Relaxed structures: Ta2BSe2

In a sheet of Ta2BSe2, one Se atom in 14 was replaced by P, S or Te. All runs used one cell of 35 atoms, in which the atoms and the in-plane lattice relaxed.

A sheet of Ta2BSe2, relaxed in r2SCAN (our DFT code):
35
Lattice="-8.4557 2.9291 0 1.6911 -8.7874 0 0 0 18.9833" pbc="T T F"
Se -1.691 -6.835 6.543
Se -6.765 -3.906 6.543
Se -3.382 -3.906 6.543
Se 0 -3.906 6.543
Se -5.073 -0.976 6.543
Se -1.691 -0.976 6.543
Se -6.765 1.953 6.543
Ta 0 -7.811 8.266
Ta -5.073 -4.882 8.266
Ta -1.691 -4.882 8.266
Ta -6.765 -1.953 8.266
Ta -3.382 -1.953 8.266
Ta 0 -1.953 8.266
Ta -5.073 0.976 8.266
B -3.382 -5.858 9.492
B 0 -5.858 9.492
B -5.073 -2.929 9.492
B -1.691 -2.929 9.492
B -6.765 0 9.492
B -3.382 0 9.492
B 0 0 9.492
Ta -1.691 -6.835 10.717
Ta -6.765 -3.906 10.717
Ta -3.382 -3.906 10.717
Ta 0 -3.906 10.717
Ta -5.073 -0.976 10.717
Ta -1.691 -0.976 10.717
Ta -6.765 1.953 10.717
Se 0 -7.811 12.44
Se -5.073 -4.882 12.44
Se -1.691 -4.882 12.44
Se -6.765 -1.953 12.44
Se -3.382 -1.953 12.44
Se 0 -1.953 12.44
Se -5.073 0.976 12.44

A sheet of Ta2BSe2, relaxed in PBEsol (our DFT code):
35
Lattice="-8.3607 2.8962 0 1.6721 -8.6887 0 0 0 18.9833" pbc="T T F"
Se -1.672 -6.758 6.534
Se -6.689 -3.862 6.534
Se -3.344 -3.862 6.534
Se 0 -3.862 6.534
Se -5.016 -0.965 6.534
Se -1.672 -0.965 6.534
Se -6.689 1.931 6.534
Ta 0 -7.723 8.267
Ta -5.016 -4.827 8.267
Ta -1.672 -4.827 8.267
Ta -6.689 -1.931 8.267
Ta -3.344 -1.931 8.267
Ta 0 -1.931 8.267
Ta -5.016 0.965 8.267
B -3.344 -5.792 9.492
B 0 -5.792 9.492
B -5.016 -2.896 9.492
B -1.672 -2.896 9.492
B -6.689 0 9.492
B -3.344 0 9.492
B 0 0 9.492
Ta -1.672 -6.758 10.716
Ta -6.689 -3.862 10.716
Ta -3.344 -3.862 10.716
Ta 0 -3.862 10.716
Ta -5.016 -0.965 10.716
Ta -1.672 -0.965 10.716
Ta -6.689 1.931 10.716
Se 0 -7.723 12.449
Se -5.016 -4.827 12.449
Se -1.672 -4.827 12.449
Se -6.689 -1.931 12.449
Se -3.344 -1.931 12.449
Se 0 -1.931 12.449
Se -5.016 0.965 12.449

A sheet of Ta2BSe2, relaxed in r2SCAN+D3(BJ)-ATM (our DFT code):
35
Lattice="-8.4281 2.9196 0 1.6856 -8.7587 0 0 0 18.9833" pbc="T T F"
Se -1.686 -6.812 6.544
Se -6.742 -3.893 6.544
Se -3.371 -3.893 6.544
Se 0 -3.893 6.544
Se -5.057 -0.973 6.544
Se -1.686 -0.973 6.544
Se -6.742 1.946 6.544
Ta 0 -7.786 8.267
Ta -5.057 -4.866 8.267
Ta -1.686 -4.866 8.267
Ta -6.742 -1.946 8.267
Ta -3.371 -1.946 8.267
Ta 0 -1.946 8.267
Ta -5.057 0.973 8.267
B -3.371 -5.839 9.492
B 0 -5.839 9.492
B -5.057 -2.92 9.492
B -1.686 -2.92 9.492
B -6.742 0 9.492
B -3.371 0 9.492
B 0 0 9.492
Ta -1.686 -6.812 10.716
Ta -6.742 -3.893 10.716
Ta -3.371 -3.893 10.716
Ta 0 -3.893 10.716
Ta -5.057 -0.973 10.716
Ta -1.686 -0.973 10.716
Ta -6.742 1.946 10.716
Se 0 -7.786 12.44
Se -5.057 -4.866 12.44
Se -1.686 -4.866 12.44
Se -6.742 -1.946 12.44
Se -3.371 -1.946 12.44
Se 0 -1.946 12.44
Se -5.057 0.973 12.44

A sheet of Ta2BSe2, relaxed in optB88-vdW (CP2K):
35
Lattice="-8.479 2.9372 0 1.6958 -8.8116 0 0 0 18.9833" pbc="T T F"
Se -1.696 -6.853 6.519
Se -6.783 -3.916 6.519
Se -3.392 -3.916 6.519
Se 0 -3.916 6.519
Se -5.087 -0.979 6.519
Se -1.696 -0.979 6.519
Se -6.783 1.958 6.519
Ta 0 -7.833 8.267
Ta -5.087 -4.895 8.267
Ta -1.696 -4.895 8.267
Ta -6.783 -1.958 8.267
Ta -3.392 -1.958 8.267
Ta 0 -1.958 8.267
Ta -5.087 0.979 8.267
B -3.392 -5.874 9.492
B 0 -5.874 9.492
B -5.087 -2.937 9.492
B -1.696 -2.937 9.492
B -6.783 0 9.492
B -3.392 0 9.492
B 0 0 9.492
Ta -1.696 -6.853 10.717
Ta -6.783 -3.916 10.717
Ta -3.392 -3.916 10.717
Ta 0 -3.916 10.717
Ta -5.087 -0.979 10.717
Ta -1.696 -0.979 10.717
Ta -6.783 1.958 10.717
Se 0 -7.833 12.464
Se -5.087 -4.895 12.464
Se -1.696 -4.895 12.464
Se -6.783 -1.958 12.464
Se -3.392 -1.958 12.464
Se 0 -1.958 12.464
Se -5.087 0.979 12.464

P substituting for Se in a sheet of Ta2BSe2, 1 in 14, relaxed in r2SCAN (our DFT code):
35
Lattice="-8.4418 2.9243 0 1.6884 -8.773 0 0 0 18.9833" pbc="T T F"
Se -1.678 -6.818 6.533
Se -3.391 -3.892 6.532
Se 0 -3.915 6.532
Se -5.065 -0.987 6.533
Se -1.675 -0.967 6.532
Se -6.764 1.956 6.533
P -6.753 -3.899 6.662
Ta 0.028 -7.777 8.249
Ta -5.098 -4.86 8.249
Ta -6.749 -1.985 8.249
Ta -1.686 -4.87 8.257
Ta -3.375 -1.953 8.257
Ta -0.004 -1.949 8.257
Ta -5.065 0.975 8.257
B -3.385 -5.848 9.487
B -0.004 -5.847 9.499
B -5.062 -2.921 9.499
B -1.688 -2.924 9.484
B -6.749 -0.007 9.487
B -3.372 0.007 9.487
B 0.001 -0.004 9.499
Ta -1.688 -6.819 10.72
Ta -6.753 -3.899 10.73
Ta -3.378 -3.89 10.714
Ta -0.007 -3.905 10.714
Ta -5.062 -0.977 10.72
Ta -1.68 -0.978 10.714
Ta -6.758 1.948 10.72
Se -0.005 -7.797 12.443
Se -5.063 -4.879 12.443
Se -1.692 -4.871 12.444
Se -0.001 -1.954 12.444
Se -6.75 -1.945 12.443
Se -3.372 -1.948 12.444
Se -5.065 0.975 12.443

P substituting for Se in a sheet of Ta2BSe2, 1 in 14, relaxed in PBEsol (our DFT code):
35
Lattice="-8.346 2.8911 0 1.6692 -8.6734 0 0 0 18.9833" pbc="T T F"
Se -1.657 -6.74 6.523
Se 0.001 -3.872 6.522
Se -3.353 -3.847 6.522
Se -5.009 -0.977 6.523
Se -1.655 -0.955 6.522
Se -6.688 1.935 6.523
P -6.677 -3.855 6.648
Ta 0.022 -7.693 8.254
Ta -5.033 -4.808 8.254
Ta -1.666 -4.816 8.258
Ta -6.673 -1.955 8.254
Ta -3.337 -1.932 8.258
Ta -0.004 -1.926 8.258
Ta -5.008 0.964 8.257
B -3.347 -5.781 9.486
B -0.004 -5.781 9.498
B -5.005 -2.889 9.498
B -1.669 -2.891 9.485
B -6.673 -0.008 9.486
B -3.333 0.007 9.486
B 0.001 -0.004 9.498
Ta -1.67 -6.741 10.719
Ta -6.677 -3.855 10.726
Ta -0.007 -3.86 10.715
Ta -3.34 -3.846 10.715
Ta -5.003 -0.965 10.719
Ta -1.661 -0.967 10.715
Ta -6.68 1.924 10.719
Se -0.005 -7.708 12.452
Se -5.006 -4.824 12.452
Se -1.672 -4.815 12.454
Se -6.673 -1.924 12.452
Se -3.334 -1.926 12.454
Se -0.001 -1.932 12.454
Se -5.008 0.964 12.453

P substituting for Se in a sheet of Ta2BSe2, 1 in 14, relaxed in r2SCAN+D3(BJ)-ATM (our DFT code):
35
Lattice="-8.4145 2.9149 0 1.6829 -8.7446 0 0 0 18.9833" pbc="T T F"
Se -1.672 -6.796 6.532
Se -3.38 -3.879 6.531
Se 0.001 -3.903 6.531
Se -5.049 -0.984 6.532
Se -1.669 -0.963 6.531
Se -6.742 1.95 6.532
P -6.732 -3.886 6.661
Ta 0.027 -7.752 8.25
Ta -1.681 -4.855 8.258
Ta -5.081 -4.845 8.25
Ta -6.727 -1.978 8.25
Ta -3.364 -1.947 8.258
Ta -0.004 -1.943 8.258
Ta -5.049 0.972 8.258
B -3.374 -5.829 9.487
B -0.004 -5.828 9.499
B -5.045 -2.912 9.499
B -1.683 -2.915 9.484
B -6.728 -0.008 9.487
B -3.361 0.007 9.487
B 0.001 -0.004 9.499
Ta -1.683 -6.797 10.719
Ta -6.732 -3.886 10.729
Ta -3.367 -3.877 10.713
Ta -0.007 -3.892 10.713
Ta -5.045 -0.974 10.719
Ta -1.674 -0.975 10.713
Ta -6.736 1.941 10.719
Se -0.005 -7.772 12.444
Se -5.047 -4.863 12.444
Se -1.687 -4.855 12.444
Se -6.728 -1.939 12.444
Se -3.361 -1.942 12.444
Se -0.001 -1.948 12.444
Se -5.049 0.972 12.444

S substituting for Se in a sheet of Ta2BSe2, 1 in 14, relaxed in r2SCAN (our DFT code):
35
Lattice="-8.4438 2.925 0 1.6888 -8.7751 0 0 0 18.9833" pbc="T T F"
Se -1.678 -6.827 6.533
Se -3.388 -3.902 6.534
Se 0.007 -3.908 6.534
Se -5.073 -0.983 6.533
Se -1.686 -0.965 6.534
Se -6.759 1.96 6.533
S -6.755 -3.9 6.712
Ta 0.014 -7.788 8.259
Ta -5.084 -4.869 8.259
Ta -1.684 -4.874 8.258
Ta -6.751 -1.968 8.259
Ta -3.379 -1.955 8.258
Ta -0.003 -1.946 8.258
Ta -5.066 0.975 8.257
B -3.376 -5.851 9.485
B -0.002 -5.849 9.494
B -5.064 -2.924 9.494
B -1.689 -2.925 9.484
B -6.755 0.001 9.485
B -3.379 -0.001 9.485
B 0 -0.002 9.494
Ta -1.687 -6.829 10.712
Ta -6.755 -3.9 10.724
Ta -3.375 -3.904 10.711
Ta 0.002 -3.896 10.711
Ta -5.07 -0.975 10.712
Ta -1.693 -0.975 10.711
Ta -6.753 1.953 10.712
Se -0.004 -7.802 12.442
Se -5.063 -4.877 12.442
Se -1.687 -4.875 12.437
Se -3.378 -1.951 12.437
Se -6.755 -1.946 12.442
Se -0.001 -1.949 12.437
Se -5.066 0.975 12.438

S substituting for Se in a sheet of Ta2BSe2, 1 in 14, relaxed in PBEsol (our DFT code):
35
Lattice="-8.3496 2.8924 0 1.6699 -8.6771 0 0 0 18.9833" pbc="T T F"
Se -1.66 -6.751 6.524
Se -3.349 -3.859 6.525
Se 0.007 -3.863 6.525
Se -5.017 -0.971 6.524
Se -1.667 -0.955 6.525
Se -6.682 1.938 6.524
S -6.68 -3.857 6.704
Ta 0.012 -7.702 8.26
Ta -5.026 -4.815 8.26
Ta -1.665 -4.819 8.259
Ta -6.676 -1.945 8.26
Ta -3.341 -1.933 8.259
Ta -0.004 -1.924 8.259
Ta -5.01 0.964 8.258
B -3.338 -5.785 9.485
B -0.001 -5.784 9.494
B -5.008 -2.892 9.494
B -1.67 -2.892 9.484
B -6.68 0.001 9.485
B -3.341 -0.001 9.485
B 0 -0.002 9.494
Ta -1.668 -6.752 10.711
Ta -6.68 -3.857 10.723
Ta -3.337 -3.86 10.711
Ta 0.002 -3.853 10.711
Ta -5.014 -0.964 10.711
Ta -1.674 -0.965 10.711
Ta -6.678 1.932 10.711
Se -1.669 -4.82 12.446
Se -3.34 -1.93 12.446
Se -0.001 -1.927 12.446
Se -5.01 0.964 12.446
Se -0.004 -7.715 12.45
Se -5.006 -4.823 12.45
Se -6.68 -1.924 12.45

S substituting for Se in a sheet of Ta2BSe2, 1 in 14, relaxed in r2SCAN+D3(BJ)-ATM (our DFT code):
35
Lattice="-8.4164 2.9155 0 1.6833 -8.7466 0 0 0 18.9833" pbc="T T F"
Se -1.673 -6.805 6.533
Se -3.377 -3.89 6.534
Se 0.007 -3.895 6.534
Se -5.057 -0.98 6.533
Se -1.68 -0.962 6.534
Se -6.737 1.954 6.533
S -6.733 -3.887 6.712
Ta 0.013 -7.763 8.26
Ta -5.067 -4.854 8.26
Ta -1.678 -4.858 8.259
Ta -6.729 -1.961 8.26
Ta -3.368 -1.949 8.259
Ta -0.003 -1.94 8.259
Ta -5.05 0.972 8.258
B -3.365 -5.832 9.485
B -0.002 -5.83 9.494
B -5.048 -2.915 9.494
B -1.683 -2.916 9.484
B -6.733 0.001 9.485
B -3.368 -0.001 9.485
B 0 -0.002 9.494
Ta -1.682 -6.807 10.711
Ta -6.733 -3.887 10.723
Ta -3.364 -3.891 10.71
Ta 0.002 -3.883 10.71
Ta -5.054 -0.971 10.711
Ta -1.688 -0.972 10.71
Ta -6.731 1.947 10.711
Se -0.004 -7.777 12.441
Se -5.046 -4.861 12.441
Se -1.682 -4.859 12.437
Se -6.733 -1.94 12.441
Se -3.367 -1.945 12.437
Se -0.001 -1.942 12.437
Se -5.05 0.972 12.438

Te substituting for Se in a sheet of Ta2BSe2, 1 in 14, relaxed in r2SCAN (our DFT code):
35
Lattice="-8.4719 2.9347 0 1.6944 -8.8042 0 0 0 18.9833" pbc="T T F"
Te -6.778 -3.913 6.283
Se -1.709 -6.844 6.558
Se -3.376 -3.904 6.556
Se -0.014 -3.906 6.556
Se -5.073 -0.967 6.558
Se -1.693 -0.993 6.556
Se -6.773 1.942 6.558
Ta -0.011 -7.843 8.278
Ta -5.063 -4.893 8.278
Ta -1.707 -4.893 8.28
Ta 0.008 -1.966 8.28
Ta -6.786 -1.938 8.278
Ta -3.384 -1.945 8.28
Ta -5.083 0.978 8.281
B -6.777 -5.867 9.49
B -3.392 -5.869 9.501
B 0.002 -5.871 9.49
B -5.086 -2.936 9.49
B -1.694 -2.935 9.503
B -6.777 -0.003 9.501
B -3.386 0.002 9.501
Ta -1.7 -6.841 10.723
Ta -6.778 -3.913 10.711
Ta -3.393 -3.905 10.725
Ta -0.004 -3.921 10.725
Ta -5.075 -0.977 10.723
Ta -1.686 -0.978 10.725
Ta -6.78 1.948 10.723
Se 0.004 -7.822 12.438
Se -5.088 -4.889 12.438
Se -1.698 -4.891 12.445
Se -6.776 -1.962 12.438
Se -3.387 -1.953 12.445
Se 0.002 -1.96 12.445
Se -5.083 0.978 12.446

Te substituting for Se in a sheet of Ta2BSe2, 1 in 14, relaxed in PBEsol (our DFT code):
35
Lattice="-8.3748 2.9011 0 1.675 -8.7033 0 0 0 18.9833" pbc="T T F"
Te -6.7 -3.868 6.279
Se -1.688 -6.765 6.548
Se -3.339 -3.86 6.546
Se -0.013 -3.863 6.546
Se -5.015 -0.958 6.548
Se -1.673 -0.981 6.546
Se -6.697 1.921 6.548
Ta -0.01 -7.752 8.279
Ta -5.006 -4.836 8.279
Ta -1.685 -4.838 8.28
Ta -6.709 -1.917 8.279
Ta -3.347 -1.924 8.28
Ta 0.008 -1.942 8.28
Ta -5.025 0.967 8.281
B -6.699 -5.8 9.491
B -3.353 -5.802 9.501
B 0.001 -5.804 9.491
B -5.027 -2.901 9.491
B -1.675 -2.901 9.502
B -6.698 -0.003 9.501
B -3.348 0.003 9.501
Ta -1.681 -6.763 10.723
Ta -6.7 -3.868 10.711
Ta -3.354 -3.862 10.723
Ta -0.003 -3.875 10.723
Ta -5.017 -0.965 10.723
Ta -1.667 -0.966 10.723
Ta -6.702 1.926 10.723
Se 0.004 -7.733 12.448
Se -5.03 -4.833 12.448
Se -6.699 -1.939 12.448
Se -1.678 -4.835 12.453
Se -3.349 -1.932 12.453
Se 0.001 -1.936 12.453
Se -5.025 0.967 12.456

Te substituting for Se in a sheet of Ta2BSe2, 1 in 14, relaxed in r2SCAN+D3(BJ)-ATM (our DFT code):
35
Lattice="-8.4439 2.9251 0 1.6888 -8.7752 0 0 0 18.9833" pbc="T T F"
Te -6.755 -3.9 6.283
Se -1.704 -6.822 6.559
Se -3.365 -3.891 6.556
Se -0.014 -3.894 6.556
Se -5.056 -0.964 6.559
Se -1.687 -0.99 6.556
Se -6.751 1.935 6.559
Ta -0.01 -7.817 8.279
Ta -5.047 -4.876 8.279
Ta -1.701 -4.877 8.281
Ta 0.008 -1.96 8.281
Ta -6.764 -1.933 8.279
Ta -3.373 -1.938 8.281
Ta -5.066 0.975 8.282
B 0.002 -5.852 9.49
B -6.754 -5.847 9.49
B -3.381 -5.849 9.501
B -5.069 -2.926 9.49
B -1.689 -2.925 9.503
B -6.754 -0.003 9.501
B -3.375 0.002 9.501
Ta -1.695 -6.818 10.722
Ta -6.755 -3.9 10.71
Ta -3.382 -3.892 10.724
Ta -0.004 -3.908 10.724
Ta -5.057 -0.973 10.722
Ta -1.68 -0.975 10.724
Ta -6.758 1.941 10.722
Se 0.004 -7.797 12.438
Se -5.071 -4.873 12.438
Se -1.692 -4.875 12.444
Se -6.754 -1.955 12.438
Se 0.002 -1.953 12.444
Se -3.376 -1.947 12.444
Se -5.066 0.975 12.446

Te substituting for Se in a sheet of Ta2BSe2, 1 in 14, relaxed in optB88-vdW (CP2K):
35
Lattice="-8.4974 2.9436 0 1.6995 -8.8307 0 0 0 18.9833" pbc="T T F"
Te -6.798 -3.925 6.243
Se -1.718 -6.864 6.536
Se -3.383 -3.918 6.533
Se -0.014 -3.915 6.533
Se -5.085 -0.968 6.536
Se -1.701 -0.998 6.533
Se -6.793 1.944 6.536
Ta -0.013 -7.867 8.278
Ta -5.077 -4.909 8.278
Ta -1.71 -4.908 8.281
Ta -3.396 -1.952 8.281
Ta 0.008 -1.97 8.281
Ta -6.806 -1.943 8.278
Ta -5.098 0.981 8.284
B -6.798 -5.884 9.49
B -3.402 -5.886 9.502
B 0.003 -5.889 9.49
B -5.101 -2.945 9.49
B -1.699 -2.944 9.504
B -6.797 -0.003 9.502
B -3.396 0.002 9.502
Ta -1.705 -6.862 10.723
Ta -6.798 -3.925 10.709
Ta -3.403 -3.918 10.725
Ta -0.004 -3.932 10.725
Ta -5.09 -0.98 10.723
Ta -1.692 -0.981 10.725
Ta -6.8 1.955 10.723
Se 0.005 -7.846 12.462
Se -5.104 -4.904 12.462
Se -1.702 -4.906 12.469
Se -6.797 -1.968 12.462
Se -3.398 -1.96 12.469
Se 0.001 -1.965 12.469
Se -5.098 0.981 12.47
